Relaxed structures from a DFT study of Cl substituting for Al at the Σ5 (210)[001] symmetric tilt grain boundary in L12 Al3Sc

They can include metastable forms and reference structures, such as a clean host or a free molecule. Learned potentials proposed many of the starting structures, and made any amorphous part.

A periodic cell (Al125ClSc42), relaxed in r2SCAN with the first 24 atoms held:
168
Lattice="12.2598 0 0 0 9.1379 0 0 0 26.415" pbc="T T T"
Al 2.043 1.541 0.216
Al 6.13 1.541 0.216
Al 10.217 1.541 0.216
Sc 0 8.482 0.871
Sc 4.087 8.482 0.871
Sc 8.173 8.482 0.871
Al 2.043 4.019 1.262
Al 6.13 4.019 1.262
Al 10.217 4.019 1.262
Al 0 2.273 1.929
Al 4.087 2.273 1.929
Al 8.173 2.273 1.929
Al 0 6.841 24.487
Al 4.087 6.841 24.487
Al 8.173 6.841 24.487
Al 2.043 8.588 25.153
Al 6.13 8.588 25.153
Al 10.217 8.588 25.153
Sc 0 3.913 25.544
Sc 4.087 3.913 25.544
Sc 8.173 3.913 25.544
Al 2.043 6.11 26.199
Al 6.13 6.11 26.199
Al 10.217 6.11 26.199
Al 2.046 6.917 2.248
Al 6.133 6.917 2.252
Al 10.215 6.917 2.253
Al 2.043 0.455 2.853
Al 6.131 0.453 2.86
Al 10.214 0.453 2.859
Sc 4.089 5.02 2.964
Sc 8.173 5.018 2.978
Sc 12.258 5.02 2.963
Al 0 7.781 3.823
Al 4.086 7.781 3.823
Al 8.172 7.784 3.826
Al 2.042 3.182 3.874
Al 6.126 3.183 3.877
Al 10.216 3.183 3.878
Sc -0.001 1.362 4.742
Sc 4.084 1.363 4.741
Sc 8.172 1.368 4.753
Al 2.043 5.901 4.795
Al 6.128 5.907 4.809
Al 10.218 5.908 4.809
Al -0.001 4.083 5.687
Al 4.084 4.082 5.688
Al 8.171 4.093 5.703
Al 2.042 8.668 5.664
Al 6.126 8.666 5.652
Al 10.219 8.667 5.654
Al 2.042 2.248 6.589
Al 6.122 2.257 6.602
Al 10.222 2.257 6.603
Sc 0.002 6.828 6.579
Sc 4.082 6.827 6.579
Sc 8.172 6.835 6.592
Al 0.007 0.423 7.517
Al 4.079 0.422 7.516
Al 8.173 0.429 7.511
Al 2.043 4.973 7.507
Al 6.125 5.006 7.558
Al 10.22 5.006 7.559
Sc 0.006 3.147 8.444
Sc 4.079 3.145 8.445
Sc 8.172 3.159 8.446
Al 2.042 7.722 8.386
Al 6.119 7.76 8.392
Al 10.226 7.761 8.393
Al 2.043 1.318 9.348
Al 6.122 1.34 9.326
Al 10.225 1.341 9.327
Al 4.089 5.87 9.312
Al 12.256 5.87 9.312
Al 8.171 5.892 9.357
Al 2.042 4.041 10.285
Al 6.139 4.077 10.317
Al 10.204 4.077 10.318
Sc 0.064 8.608 10.31
Sc 4.022 8.61 10.305
Sc 8.173 8.654 10.253
Al 6.105 6.748 10.923
Al 10.236 6.748 10.924
Al 4.112 2.316 11.276
Al 8.173 2.294 11.266
Al 12.232 2.315 11.277
Cl 2.044 6.901 11.678
Al 6.115 0.586 11.93
Al 10.23 0.587 11.931
Al 2.042 0.788 12.036
Sc 4.105 5.19 12.241
Sc 12.24 5.193 12.242
Sc 8.172 5.223 12.313
Al 6.147 3.047 12.997
Al 10.194 3.047 12.997
Al 2.038 3.184 12.99
Al 6.1 7.636 13.386
Al 10.25 7.637 13.386
Al 2.044 7.928 13.719
Sc 8.173 0.707 14.071
Sc 4.121 0.787 14.11
Sc 12.226 0.782 14.113
Al 6.112 5.175 14.438
Al 10.237 5.177 14.437
Al 2.044 5.252 14.516
Al 0.003 6.947 15.138
Al 4.085 6.945 15.139
Al 8.173 6.916 15.103
Al 2.043 2.32 15.468
Al 6.151 2.281 15.477
Al 10.197 2.28 15.478
Al 6.136 8.738 16.069
Al 10.215 8.738 16.069
Sc 4.09 4.177 16.189
Sc 8.174 4.177 16.173
Sc 12.257 4.178 16.189
Al 2.045 8.819 16.192
Al 8.173 1.398 17.047
Al 4.093 1.414 17.056
Al 12.255 1.415 17.058
Al 2.044 5.998 17.124
Al 6.134 5.995 17.082
Al 10.216 5.994 17.083
Sc 8.174 7.799 17.945
Al 2.044 3.267 18.037
Al 6.135 3.271 18.028
Al 10.212 3.271 18.029
Sc 4.098 7.81 17.975
Sc 12.249 7.809 17.975
Al 2.044 0.509 18.889
Al 6.136 0.503 18.862
Al 10.212 0.503 18.863
Al 0 5.074 18.921
Al 4.086 5.075 18.922
Al 8.173 5.073 18.915
Sc 4.092 2.33 19.825
Sc 8.173 2.33 19.821
Sc 12.255 2.33 19.825
Al 2.043 6.896 19.823
Al 6.135 6.893 19.814
Al 10.211 6.892 19.814
Al 4.091 8.719 20.72
Al 8.173 8.716 20.713
Al 12.256 8.718 20.721
Al 2.042 4.154 20.772
Al 6.133 4.153 20.773
Al 10.214 4.153 20.773
Al 2.043 1.391 21.616
Al 6.132 1.386 21.61
Al 10.214 1.387 21.611
Sc 4.088 5.985 21.675
Sc 8.173 5.982 21.673
Sc 12.257 5.984 21.674
Al 2.041 7.794 22.537
Al 6.131 7.793 22.535
Al 10.213 7.793 22.536
Al 0 3.249 22.593
Al 4.087 3.249 22.594
Al 8.173 3.247 22.591
Sc -0.001 0.475 23.452
Sc 4.088 0.475 23.453
Sc 8.173 0.474 23.451
Al 2.041 5.046 23.557
Al 6.128 5.045 23.556
Al 10.213 5.045 23.556
Al 2.043 2.372 24.166
Al 6.132 2.371 24.164
Al 10.216 2.372 24.164

A periodic cell (Al125ClSc42), relaxed in r2SCAN with the first 24 atoms held:
168
Lattice="12.2598 0 0 0 9.1379 0 0 0 26.415" pbc="T T T"
Al 2.043 1.541 0.216
Al 6.13 1.541 0.216
Al 10.217 1.541 0.216
Sc 0 8.482 0.871
Sc 4.087 8.482 0.871
Sc 8.173 8.482 0.871
Al 2.043 4.019 1.262
Al 6.13 4.019 1.262
Al 10.217 4.019 1.262
Al 0 2.273 1.929
Al 4.087 2.273 1.929
Al 8.173 2.273 1.929
Al 0 6.841 24.487
Al 4.087 6.841 24.487
Al 8.173 6.841 24.487
Al 2.043 8.588 25.153
Al 6.13 8.588 25.153
Al 10.217 8.588 25.153
Sc 0 3.913 25.544
Sc 4.087 3.913 25.544
Sc 8.173 3.913 25.544
Al 2.043 6.11 26.199
Al 6.13 6.11 26.199
Al 10.217 6.11 26.199
Al 2.045 6.93 2.255
Al 6.131 6.929 2.254
Al 10.218 6.929 2.255
Al 2.043 0.466 2.86
Al 6.131 0.466 2.861
Al 10.215 0.466 2.861
Sc -0.001 5.033 2.97
Sc 4.087 5.032 2.97
Sc 8.174 5.032 2.967
Al 0 7.802 3.827
Al 4.087 7.802 3.827
Al 8.173 7.798 3.831
Al 2.042 3.204 3.877
Al 6.13 3.206 3.882
Al 10.213 3.206 3.882
Sc 4.087 1.393 4.743
Sc 12.257 1.392 4.744
Sc 8.172 1.387 4.755
Al 2.042 5.938 4.813
Al 6.131 5.934 4.811
Al 10.214 5.935 4.811
Al 0.001 4.122 5.699
Al 4.084 4.121 5.699
Al 8.172 4.119 5.702
Al 2.043 8.704 5.653
Al 6.128 8.693 5.657
Al 10.218 8.694 5.659
Al 2.043 2.284 6.597
Al 6.13 2.29 6.603
Al 10.215 2.289 6.603
Sc 0.003 6.87 6.603
Sc 4.082 6.871 6.602
Sc 8.172 6.861 6.607
Al 4.088 0.469 7.509
Al 8.173 0.463 7.517
Al 12.258 0.468 7.509
Al 2.043 5.045 7.561
Al 6.132 5.033 7.55
Al 10.214 5.033 7.552
Sc 4.096 3.198 8.429
Sc 12.251 3.197 8.43
Al 2.043 7.815 8.424
Al 6.123 7.793 8.408
Al 10.223 7.793 8.409
Sc 8.173 3.197 8.455
Al 2.044 1.42 9.301
Al 6.125 1.38 9.325
Al 10.221 1.379 9.325
Al 4.106 5.923 9.357
Al 8.173 5.936 9.38
Al 12.239 5.922 9.358
Al 2.043 4.071 10.297
Al 6.131 4.12 10.349
Al 10.211 4.121 10.349
Sc 0.065 8.712 10.301
Sc 4.021 8.711 10.3
Sc 8.171 8.697 10.267
Al 2.042 6.609 10.877
Al 6.103 6.8 10.948
Al 10.24 6.799 10.95
Al 8.171 2.329 11.267
Al 4.131 2.389 11.251
Al 12.211 2.39 11.25
Al 6.099 0.61 11.949
Al 10.243 0.609 11.95
Cl 2.029 0.069 12.313
Sc 0.017 5.221 12.349
Sc 4.07 5.227 12.349
Sc 8.173 5.284 12.338
Al 2.043 2.994 12.92
Al 6.174 3.076 12.991
Al 10.164 3.074 12.992
Al 2.045 7.261 13.445
Al 6.105 7.628 13.404
Al 10.242 7.628 13.407
Sc 0.014 0.685 14.082
Sc 4.07 0.686 14.078
Sc 8.173 0.674 14.069
Al 2.044 4.96 14.545
Al 6.122 5.154 14.472
Al 10.225 5.153 14.472
Al 0.015 6.852 15.133
Al 4.071 6.853 15.133
Al 8.172 6.888 15.121
Al 2.044 2.25 15.417
Al 6.129 2.221 15.454
Al 10.217 2.223 15.456
Al 2.044 8.667 16.032
Al 6.118 8.689 16.053
Al 10.232 8.69 16.054
Sc 4.113 4.11 16.219
Sc 8.172 4.124 16.162
Sc 12.233 4.111 16.219
Al 0.007 1.345 17.027
Al 4.079 1.344 17.025
Al 8.172 1.353 17.032
Al 2.044 5.942 17.098
Al 6.137 5.947 17.097
Al 10.211 5.947 17.097
Sc 0.001 7.757 17.949
Sc 4.085 7.757 17.948
Sc 8.173 7.762 17.943
Al 2.043 3.211 18.024
Al 6.141 3.214 18.022
Al 10.204 3.215 18.023
Al 6.13 0.457 18.85
Al 2.043 0.453 18.858
Al 10.216 0.458 18.851
Al 4.087 5.035 18.924
Al 8.172 5.031 18.912
Al 12.258 5.035 18.924
Sc -0.001 2.288 19.806
Sc 4.086 2.287 19.805
Sc 8.172 2.288 19.816
Al 2.042 6.858 19.812
Al 6.13 6.86 19.81
Al 10.214 6.861 19.811
Al 0.001 8.684 20.708
Al 4.084 8.684 20.708
Al 8.173 8.684 20.704
Al 2.042 4.119 20.767
Al 6.131 4.119 20.767
Al 10.214 4.119 20.768
Al 2.043 1.358 21.601
Al 6.128 1.359 21.601
Al 10.217 1.359 21.602
Sc 4.088 5.958 21.672
Sc 8.172 5.957 21.671
Sc 12.257 5.958 21.673
Al 2.041 7.772 22.532
Al 6.128 7.771 22.533
Al 10.214 7.771 22.533
Al 0 3.225 22.585
Al 4.085 3.225 22.586
Al 8.172 3.225 22.588
Sc -0.001 0.457 23.441
Sc 4.086 0.456 23.44
Sc 8.173 0.458 23.439
Al 2.041 5.028 23.553
Al 6.127 5.029 23.555
Al 10.213 5.029 23.555
Al 2.044 2.354 24.16
Al 6.129 2.355 24.161
Al 10.216 2.356 24.161

A periodic cell (Al125ClSc42), relaxed in r2SCAN with the first 24 atoms held:
168
Lattice="12.2598 0 0 0 9.1379 0 0 0 26.415" pbc="T T T"
Al 2.043 1.541 0.216
Al 6.13 1.541 0.216
Al 10.217 1.541 0.216
Sc 0 8.482 0.871
Sc 4.087 8.482 0.871
Sc 8.173 8.482 0.871
Al 2.043 4.019 1.262
Al 6.13 4.019 1.262
Al 10.217 4.019 1.262
Al 0 2.273 1.929
Al 4.087 2.273 1.929
Al 8.173 2.273 1.929
Al 0 6.841 24.487
Al 4.087 6.841 24.487
Al 8.173 6.841 24.487
Al 2.043 8.588 25.153
Al 6.13 8.588 25.153
Al 10.217 8.588 25.153
Sc 0 3.913 25.544
Sc 4.087 3.913 25.544
Sc 8.173 3.913 25.544
Al 2.043 6.11 26.199
Al 6.13 6.11 26.199
Al 10.217 6.11 26.199
Al 2.044 6.934 2.248
Al 6.13 6.934 2.252
Al 10.217 6.934 2.252
Al 2.044 0.473 2.859
Al 6.131 0.473 2.858
Al 10.217 0.472 2.858
Sc -0.001 5.038 2.962
Sc 4.087 5.038 2.963
Sc 8.173 5.039 2.965
Al 0 7.809 3.823
Al 4.084 7.809 3.824
Al 8.172 7.808 3.823
Al 2.041 3.218 3.882
Al 6.127 3.213 3.877
Al 10.215 3.214 3.877
Sc 0.001 1.403 4.743
Sc 4.082 1.403 4.743
Sc 8.171 1.405 4.739
Al 2.043 5.946 4.798
Al 6.129 5.943 4.806
Al 10.215 5.944 4.806
Al 2.042 8.707 5.644
Al 6.126 8.707 5.639
Al 10.218 8.707 5.639
Al 4.089 4.132 5.695
Al 8.171 4.131 5.7
Al 12.254 4.132 5.695
Al 2.041 2.303 6.609
Al 6.127 2.308 6.599
Al 10.216 2.308 6.599
Sc 4.086 6.882 6.597
Sc 8.171 6.88 6.593
Sc 12.258 6.881 6.596
Al 0.004 0.487 7.498
Al 4.079 0.487 7.499
Al 8.172 0.487 7.477
Al 2.042 5.05 7.481
Al 6.13 5.047 7.55
Al 10.215 5.048 7.55
Al 2.041 7.823 8.389
Al 6.126 7.816 8.373
Al 10.217 7.816 8.373
Sc 4.096 3.212 8.452
Sc 8.172 3.206 8.455
Sc 12.246 3.213 8.45
Al 6.132 1.393 9.328
Al 10.21 1.393 9.328
Al 2.042 1.43 9.372
Al 8.169 5.93 9.357
Al 4.089 5.951 9.385
Al 12.253 5.952 9.383
Al 2.041 4.237 10.11
Sc 0.003 8.71 10.23
Sc 4.078 8.711 10.231
Sc 8.17 8.698 10.177
Al 6.131 4.141 10.354
Al 10.209 4.14 10.352
Al 6.155 6.839 10.934
Al 10.184 6.837 10.932
Al 2.039 6.886 10.939
Al 4.199 2.226 11.231
Al 12.142 2.227 11.232
Al 8.17 2.304 11.279
Al 6.173 0.512 11.935
Al 10.167 0.513 11.935
Al 2.04 0.656 12.077
Sc 8.172 5.238 12.339
Sc 4.185 5.421 12.397
Sc 12.16 5.419 12.391
Cl 2.046 3.865 12.482
Al 6.08 3.019 12.981
Al 10.254 3.018 12.98
Al 2.043 7.542 13.431
Al 6.173 7.558 13.439
Al 10.172 7.558 13.437
Sc 4.149 0.51 14.106
Sc 12.193 0.511 14.107
Sc 8.173 0.634 14.088
Al 6.149 5.082 14.501
Al 10.197 5.082 14.5
Al 2.042 5.055 14.598
Al 2.04 2.252 15.234
Al 4.1 6.819 15.154
Al 8.171 6.829 15.173
Al 12.244 6.819 15.153
Al 6.121 2.194 15.463
Al 10.225 2.195 15.463
Al 2.044 8.667 16.062
Al 6.142 8.653 16.086
Al 10.206 8.655 16.086
Sc 4.089 4.099 16.223
Sc 8.174 4.082 16.218
Sc 12.256 4.099 16.225
Al 0.04 1.338 17.012
Al 4.044 1.338 17.011
Al 8.173 1.325 17.044
Al 6.137 5.925 17.113
Al 10.21 5.923 17.114
Al 2.043 5.926 17.157
Al 2.043 3.16 17.994
Al 6.129 3.188 18.034
Al 10.216 3.189 18.035
Sc 4.086 7.745 17.953
Sc 8.173 7.739 17.976
Sc 12.259 7.745 17.953
Al 2.043 0.436 18.867
Al 6.123 0.443 18.857
Al 10.224 0.444 18.857
Al 0.001 5.016 18.939
Al 4.083 5.015 18.938
Al 8.172 5.013 18.931
Sc 0.003 2.271 19.812
Sc 4.082 2.271 19.813
Sc 8.172 2.272 19.82
Al 2.042 6.846 19.827
Al 6.126 6.843 19.822
Al 10.22 6.843 19.823
Al 0.001 8.669 20.713
Al 4.085 8.669 20.713
Al 8.173 8.672 20.715
Al 2.042 4.106 20.768
Al 6.127 4.104 20.778
Al 10.217 4.104 20.778
Al 6.126 1.348 21.606
Al 10.218 1.349 21.606
Al 2.043 1.351 21.606
Sc 0 5.945 21.684
Sc 4.085 5.945 21.683
Sc 8.172 5.946 21.676
Al 2.041 7.763 22.54
Al 6.127 7.761 22.538
Al 10.215 7.761 22.539
Al 0 3.217 22.59
Al 4.085 3.216 22.591
Al 8.172 3.216 22.591
Sc 0 0.454 23.442
Sc 4.086 0.451 23.442
Sc 8.173 0.451 23.442
Al 2.041 5.021 23.557
Al 6.127 5.021 23.559
Al 10.215 5.023 23.559
Al 6.128 2.349 24.163
Al 2.042 2.35 24.163
Al 10.216 2.35 24.163

A periodic cell (Al125ClSc42), relaxed in r2SCAN with the first 24 atoms held:
168
Lattice="12.2598 0 0 0 9.1379 0 0 0 26.415" pbc="T T T"
Al 2.043 1.541 0.216
Al 6.13 1.541 0.216
Al 10.217 1.541 0.216
Sc 0 8.482 0.871
Sc 4.087 8.482 0.871
Sc 8.173 8.482 0.871
Al 2.043 4.019 1.262
Al 6.13 4.019 1.262
Al 10.217 4.019 1.262
Al 0 2.273 1.929
Al 4.087 2.273 1.929
Al 8.173 2.273 1.929
Al 0 6.841 24.487
Al 4.087 6.841 24.487
Al 8.173 6.841 24.487
Al 2.043 8.588 25.153
Al 6.13 8.588 25.153
Al 10.217 8.588 25.153
Sc 0 3.913 25.544
Sc 4.087 3.913 25.544
Sc 8.173 3.913 25.544
Al 2.043 6.11 26.199
Al 6.13 6.11 26.199
Al 10.217 6.11 26.199
Al 2.043 6.936 2.253
Al 6.133 6.935 2.251
Al 10.222 6.935 2.253
Al 2.042 0.473 2.86
Al 6.132 0.472 2.856
Al 10.22 0.473 2.861
Sc 0.002 5.039 2.966
Sc 4.088 5.042 2.96
Sc 8.177 5.04 2.962
Al 0.001 7.809 3.83
Al 4.085 7.811 3.822
Al 8.179 7.809 3.824
Al 2.041 3.215 3.879
Al 6.131 3.213 3.875
Al 10.219 3.215 3.881
Sc 4.085 1.404 4.741
Sc 8.179 1.403 4.74
Sc -0.001 1.401 4.753
Al 2.043 5.948 4.806
Al 6.135 5.946 4.801
Al 10.222 5.944 4.808
Al 2.042 8.704 5.647
Al 6.135 8.708 5.637
Al 0.001 4.132 5.698
Al 4.089 4.136 5.688
Al 8.176 4.131 5.698
Al 10.22 8.704 5.651
Al 2.042 2.307 6.599
Al 6.138 2.304 6.587
Al 10.221 2.305 6.608
Sc 0 6.878 6.616
Sc 4.091 6.886 6.588
Sc 8.182 6.878 6.592
Al 0 0.488 7.537
Al 4.078 0.484 7.494
Al 8.19 0.484 7.497
Al 2.051 5.048 7.544
Al 6.14 5.052 7.539
Al 10.219 5.044 7.559
Sc 0.006 3.213 8.433
Sc 4.106 3.209 8.41
Sc 8.164 3.205 8.447
Al 2.045 7.81 8.394
Al 6.139 7.822 8.366
Al 10.217 7.814 8.402
Al 2.033 1.406 9.337
Al 6.134 1.39 9.296
Al 4.095 5.94 9.347
Al 10.232 1.414 9.356
Al 8.192 5.932 9.363
Al 12.256 5.886 9.414
Sc 4.091 8.698 10.219
Sc 8.165 8.723 10.231
Al 10.206 4.114 10.348
Al 2.118 4.173 10.283
Al 6.124 4.153 10.322
Sc 0.014 8.679 10.287
Al 2.05 6.802 10.929
Al 6.154 6.838 10.914
Al 10.184 6.817 10.935
Al 4.141 2.314 11.157
Al 8.095 2.309 11.24
Al 6.106 0.574 11.943
Al 10.244 0.623 11.934
Al 2.059 0.662 11.958
Sc 8.134 5.268 12.337
Sc 4.143 5.438 12.341
Sc 12.216 5.434 12.411
Cl 0.555 2.881 12.649
Al 6.045 3.056 12.988
Al 9.92 3.057 13.037
Al 2.963 3.091 13.324
Al 2.02 7.647 13.38
Al 6.157 7.602 13.408
Al 10.168 7.617 13.398
Sc 4.091 0.553 14.129
Sc 12.216 0.56 14.124
Sc 8.153 0.653 14.069
Al 6.12 5.144 14.481
Al 10.203 5.13 14.489
Al 2.054 5.22 14.471
Al 8.159 6.859 15.148
Al 12.231 6.86 15.14
Al 4.09 6.88 15.155
Al 2.047 2.129 15.533
Al 6.107 2.19 15.459
Al 10.214 2.218 15.468
Sc 4.049 4.09 16.137
Al 2.04 8.637 16.085
Al 6.132 8.664 16.087
Al 10.193 8.672 16.07
Sc 0.007 4.12 16.217
Sc 8.153 4.095 16.165
Al 8.163 1.339 17.038
Al 12.235 1.335 17.044
Al 4.093 1.325 17.077
Al 2.052 5.932 17.106
Al 6.117 5.924 17.094
Al 10.2 5.925 17.101
Sc 12.249 7.744 17.948
Al 2.051 3.2 18.035
Al 6.113 3.197 18.015
Al 10.202 3.206 18.022
Sc 4.086 7.742 17.975
Sc 8.164 7.747 17.961
Al 2.04 0.446 18.863
Al 6.126 0.445 18.866
Al 10.207 0.446 18.863
Al 4.077 5.01 18.908
Al 8.167 5.015 18.91
Al 12.251 5.023 18.929
Sc 4.086 2.276 19.835
Sc 8.165 2.279 19.816
Sc 12.254 2.279 19.813
Al 2.037 6.846 19.821
Al 6.124 6.841 19.817
Al 10.21 6.847 19.816
Al 4.083 8.671 20.719
Al 8.171 8.674 20.712
Al 12.255 8.676 20.71
Al 2.039 4.109 20.776
Al 6.126 4.107 20.769
Al 10.211 4.11 20.77
Al 2.037 1.351 21.608
Al 6.129 1.35 21.61
Al 10.213 1.353 21.605
Sc 4.084 5.946 21.672
Sc 8.168 5.947 21.668
Sc 12.255 5.949 21.676
Al 2.039 7.764 22.538
Al 6.126 7.761 22.538
Al 10.211 7.764 22.534
Al 4.084 3.22 22.593
Al 8.17 3.22 22.589
Al 12.255 3.22 22.591
Sc 4.085 0.454 23.445
Sc 8.172 0.453 23.443
Sc 12.257 0.454 23.441
Al 2.039 5.024 23.557
Al 6.126 5.026 23.556
Al 10.211 5.025 23.555
Al 2.039 2.352 24.163
Al 6.128 2.354 24.163
Al 10.215 2.353 24.163

A periodic cell (Al125ClSc42), relaxed in r2SCAN with the first 24 atoms held:
168
Lattice="12.2598 0 0 0 9.1379 0 0 0 26.415" pbc="T T T"
Al 2.043 1.541 0.216
Al 6.13 1.541 0.216
Al 10.217 1.541 0.216
Sc 0 8.482 0.871
Sc 4.087 8.482 0.871
Sc 8.173 8.482 0.871
Al 2.043 4.019 1.262
Al 6.13 4.019 1.262
Al 10.217 4.019 1.262
Al 0 2.273 1.929
Al 4.087 2.273 1.929
Al 8.173 2.273 1.929
Al 0 6.841 24.487
Al 4.087 6.841 24.487
Al 8.173 6.841 24.487
Al 2.043 8.588 25.153
Al 6.13 8.588 25.153
Al 10.217 8.588 25.153
Sc 0 3.913 25.544
Sc 4.087 3.913 25.544
Sc 8.173 3.913 25.544
Al 2.043 6.11 26.199
Al 6.13 6.11 26.199
Al 10.217 6.11 26.199
Al 6.135 6.941 2.25
Al 10.224 6.942 2.249
Al 2.049 6.941 2.252
Al 2.05 0.483 2.857
Al 6.134 0.48 2.853
Al 10.225 0.479 2.854
Sc 0.008 5.047 2.96
Sc 4.091 5.046 2.959
Sc 8.179 5.048 2.956
Al 0.009 7.82 3.821
Al 4.092 7.82 3.826
Al 8.179 7.818 3.817
Al 2.051 3.229 3.88
Al 6.134 3.228 3.88
Al 10.226 3.228 3.877
Sc 0.015 1.424 4.739
Sc 4.091 1.424 4.741
Sc 8.182 1.417 4.728
Al 2.056 5.954 4.815
Al 6.135 5.957 4.803
Al 10.229 5.956 4.801
Al 2.055 8.732 5.643
Al 6.137 8.725 5.634
Al 10.232 8.725 5.636
Al 8.184 4.149 5.686
Al 0.017 4.15 5.705
Al 4.096 4.153 5.705
Al 2.061 2.347 6.626
Al 6.144 2.327 6.586
Al 10.234 2.327 6.583
Sc 0.019 6.905 6.584
Sc 4.092 6.904 6.595
Sc 8.187 6.898 6.579
Al 0.02 0.511 7.485
Al 4.103 0.518 7.494
Al 8.188 0.509 7.452
Al 6.142 5.072 7.539
Al 10.237 5.067 7.528
Al 2.055 5.081 7.612
Sc 8.197 3.234 8.435
Al 6.135 7.836 8.357
Al 10.245 7.831 8.362
Al 2.062 7.877 8.367
Sc 0.007 3.231 8.45
Sc 4.119 3.236 8.456
Al 2.072 1.41 9.316
Al 6.163 1.432 9.312
Al 10.248 1.416 9.297
Al 8.202 5.963 9.346
Al 4.102 5.974 9.388
Al 12.247 5.991 9.373
Sc 8.188 8.74 10.14
Sc 0.03 8.752 10.23
Sc 4.111 8.754 10.233
Al 6.142 4.188 10.323
Al 10.27 4.178 10.339
Al 2.05 6.907 10.922
Al 6.195 6.9 10.92
Al 10.181 6.914 10.933
Al 8.237 2.31 11.178
Al 12.14 2.204 11.312
Al 4.248 2.29 11.27
Cl 1.498 3.807 11.716
Al 6.202 0.536 11.945
Al 10.165 0.493 11.947
Al 2.079 0.62 12.071
Sc 8.192 5.321 12.334
Sc 4.218 5.549 12.379
Sc 12.134 5.588 12.458
Al 6.453 3.023 12.931
Al 10.151 3.015 12.986
Al 2.034 7.492 13.447
Al 6.191 7.536 13.451
Al 10.122 7.552 13.471
Al 3.896 3.129 13.702
Sc 12.183 0.422 14.107
Sc 8.168 0.575 14.125
Sc 4.101 0.383 14.151
Al 2.043 4.964 14.465
Al 6.082 5.015 14.51
Al 10.183 5.076 14.513
Al 4.076 6.803 15.202
Al 8.147 6.798 15.2
Al 12.227 6.788 15.184
Al 1.98 2.176 15.259
Al 6.051 2.199 15.409
Al 10.21 2.153 15.456
Al 2.026 8.634 16.094
Al 6.121 8.638 16.108
Al 10.189 8.613 16.099
Sc 8.147 4.043 16.191
Sc 12.244 4.061 16.203
Sc 4.049 4.091 16.301
Al 8.147 1.303 17.045
Al 12.257 1.3 17.028
Al 4.027 1.301 17.064
Al 2.019 5.904 17.098
Al 6.123 5.896 17.125
Al 10.192 5.888 17.121
Al 2.011 3.134 18.005
Al 6.114 3.158 18.036
Al 10.199 3.163 18.027
Sc 4.072 7.716 17.981
Sc 8.152 7.716 17.985
Sc 12.244 7.715 17.96
Al 2.027 0.409 18.881
Al 6.105 0.421 18.873
Al 10.204 0.421 18.858
Al 8.161 4.985 18.928
Al 12.248 4.988 18.931
Al 4.058 4.999 18.959
Sc 4.065 2.256 19.829
Sc 8.159 2.251 19.82
Sc 12.247 2.25 19.818
Al 2.026 6.821 19.829
Al 6.114 6.823 19.833
Al 10.205 6.819 19.824
Al 4.073 8.653 20.725
Al 8.164 8.654 20.72
Al 12.246 8.653 20.717
Al 2.027 4.086 20.779
Al 6.118 4.087 20.783
Al 10.206 4.088 20.771
Al 2.031 1.336 21.612
Al 6.118 1.335 21.612
Al 10.207 1.334 21.608
Sc 4.075 5.932 21.688
Sc 8.165 5.932 21.677
Sc 12.249 5.93 21.68
Al 6.121 7.749 22.544
Al 10.207 7.75 22.542
Al 2.033 7.752 22.542
Al 4.078 3.208 22.596
Al 8.166 3.207 22.591
Al 12.251 3.208 22.593
Sc 4.081 0.447 23.445
Sc 8.168 0.444 23.443
Sc 12.253 0.446 23.442
Al 2.036 5.014 23.559
Al 6.124 5.015 23.561
Al 10.209 5.016 23.559
Al 2.036 2.345 24.165
Al 6.126 2.344 24.165
Al 10.212 2.345 24.164
